Relaxed crystal structures

Fe5O8 (P21/c), relaxed in r2SCAN+U:
{"group": "P2_1/c", "cell": {"a": 9.752, "b": 5.018, "c": 5.389, "beta": 95.33}, "sites": [["Fe", "2a", 0, 0, 0], ["Fe", "4e", 0.2287, 0.0043, 0.693], ["Fe", "4e", 0.3905, 0.5049, 0.6721], ["O", "4e", 0.0553, 0.8332, 0.7159], ["O", "4e", 0.1884, 0.3514, 0.5392], ["O", "4e", 0.3146, 0.8082, 0.4398], ["O", "4e", 0.4232, 0.3461, 0.322]]}

Fe9O14 (P-1), relaxed in r2SCAN+U:
{"group": "P-1", "cell": {"a": 5.032, "b": 5.454, "c": 9.759, "alpha": 97.93, "beta": 88.9, "gamma": 62.56}, "sites": [["Fe", "1a", 0, 0, 0], ["Fe", "2i", 0.3965, 0.2064, 0.1411], ["Fe", "2i", 0.6841, 0.6256, 0.5575], ["Fe", "2i", 0.3248, 0.3408, 0.7889], ["Fe", "2i", 0.0456, 0.915, 0.3461], ["O", "2i", 0.2334, 0.1821, 0.9586], ["O", "2i", 0.6903, 0.3307, 0.1002], ["O", "2i", 0.0882, 0.5211, 0.2591], ["O", "2i", 0.4862, 0.6416, 0.3882], ["O", "2i", 0.9628, 0.7719, 0.5243], ["O", "2i", 0.3772, 0.9384, 0.6878], ["O", "2i", 0.7606, 0.0654, 0.8235]]}

FeO2 (Ima2), relaxed in r2SCAN+U:
{"group": "Ima2", "cell": {"a": 5.899, "b": 6.767, "c": 5.653}, "sites": [["Fe", "4b", 0.25, 0.1295, 0], ["O", "4a", 0, 0, 0.0774], ["O", "4b", 0.25, 0.1632, 0.6812]]}

FeO2 (P42/mnm), relaxed in r2SCAN+U:
{"group": "P4_2/mnm", "cell": {"a": 4.648, "c": 2.805}, "sites": [["Fe", "2a", 0, 0, 0], ["O", "4f", 0.3158, 0.3158, 0]]}

Fe5O8 (Pmna), relaxed in r2SCAN+U:
{"group": "Pmna", "cell": {"a": 5.865, "b": 5.835, "c": 8.409}, "sites": [["Fe", "2a", 0, 0, 0], ["Fe", "4g", 0.25, 0.7273, 0.25], ["Fe", "4h", 0, 0.2352, 0.3861], ["O", "4h", 0, -0.0149, 0.2441], ["O", "4h", 0, 0.5131, 0.2798], ["O", "8i", 0.2344, 0.2223, 0.9848]]}

Fe4O7 (C2/c), relaxed in r2SCAN+U:
{"group": "C2/c", "cell": {"a": 16.678, "b": 5.015, "c": 5.388, "beta": 89.59}, "sites": [["Fe", "8f", 0.322, 0.7249, 0.8778], ["Fe", "8f", 0.4546, 0.7527, 0.524], ["O", "8f", 0.3533, 0.5907, 0.5713], ["O", "8f", 0.2819, 0.8966, 0.1488], ["O", "8f", 0.4285, 0.1002, 0.3759], ["O", "4e", 0, 0.0603, 0.25]]}

Fe3O5 (C2/c), relaxed in r2SCAN+U:
{"group": "C2/c", "cell": {"a": 10.099, "b": 5.004, "c": 7.01, "beta": 111.62}, "sites": [["Fe", "4a", 0, 0, 0], ["Fe", "8f", 0.1344, 0.494, 0.2276], ["O", "4e", 0, 0.805, 0.25], ["O", "8f", 0.0817, 0.3328, 0.4501], ["O", "8f", 0.1842, 0.8507, 0.651]]}

Fe5O8 (P-1), relaxed in r2SCAN+U:
{"group": "P-1", "cell": {"a": 5.014, "b": 5.46, "c": 5.803, "alpha": 72, "beta": 88.25, "gamma": 62.72}, "sites": [["Fe", "1a", 0, 0, 0], ["Fe", "2i", 0.4634, 0.0646, 0.2431], ["Fe", "2i", 0.221, 0.5589, 0.625], ["O", "2i", 0.2139, 0.2241, 0.9247], ["O", "2i", 0.7396, 0.2296, 0.175], ["O", "2i", 0.2174, 0.2613, 0.4503], ["O", "2i", 0.6737, 0.2453, 0.6845]]}
